Relaxed surfaces of ThCo2Si2 (I4/mmm)

Miller indices refer to the conventional cell with roughly a = 4.0 Å, c = 9.7 Å. A slab's termination, or an adsorbate's site, needn't be the most stable one. Unless it was free, the lattice is the bulk crystal's, which may come from another functional.

A (001) slab (4 Co, 4 Si and 2 Th atoms, net moment 1.9 μB), relaxed in RPBE with the first 6 atoms held:
10
Lattice="4.0715 0 0 0 4.0715 0 0 0 23.9998" pbc="T T F"
Si 0 0 6.718
Co 2.036 0 7.708
Co 0 2.036 7.708
Si 2.036 2.036 8.813
Th 0 0 10.104
Si 2.036 2.036 11.396
Co 2.036 0 12.576
Co 0 2.036 12.576
Si 0 0 13.73
Th 2.036 2.036 14.66

A (001) slab (4 Co, 4 Si and 2 Th atoms, net moment 2 μB), relaxed in RPBE with the first 6 atoms held:
10
Lattice="4.0715 0 0 0 4.0715 0 0 0 23.9998" pbc="T T F"
Th 2.036 2.036 6.876
Si 0 0 7.811
Co 2.036 0 8.978
Co 0 2.036 8.978
Si 2.036 2.036 10.104
Th 0 0 11.396
Si 2.036 2.036 12.723
Co 2.036 0 13.812
Co 0 2.036 13.812
Si 0 0 14.799

A (001) slab with H added as an adsorbate (8 Co, 1 H, 8 Si and 4 Th atoms, net moment 3.5 μB), relaxed in RPBE with the first 12 atoms held:
21
Lattice="4.0715 4.0715 0 -4.0715 4.0715 0 0 0 23.9998" pbc="T T F"
Si 0 0 6.718
Si 0 4.072 6.718
Co 0 2.036 7.708
Co -2.036 4.072 7.708
Co 2.036 4.072 7.708
Co 0 6.107 7.708
Si -2.036 2.036 8.813
Si 2.036 2.036 8.813
Th 0 0 10.104
Th 0 4.072 10.104
Si -2.036 2.036 11.396
Si 2.036 2.036 11.396
Co 2.036 4.071 12.485
Co 0 2.036 12.555
Co -2.036 4.072 12.602
Co 0 6.107 12.555
Si 0.084 4.072 13.696
Si 3.987 4.072 13.696
Th -2.036 2.165 14.72
Th -2.036 5.979 14.722
H -2.036 4.071 16.12
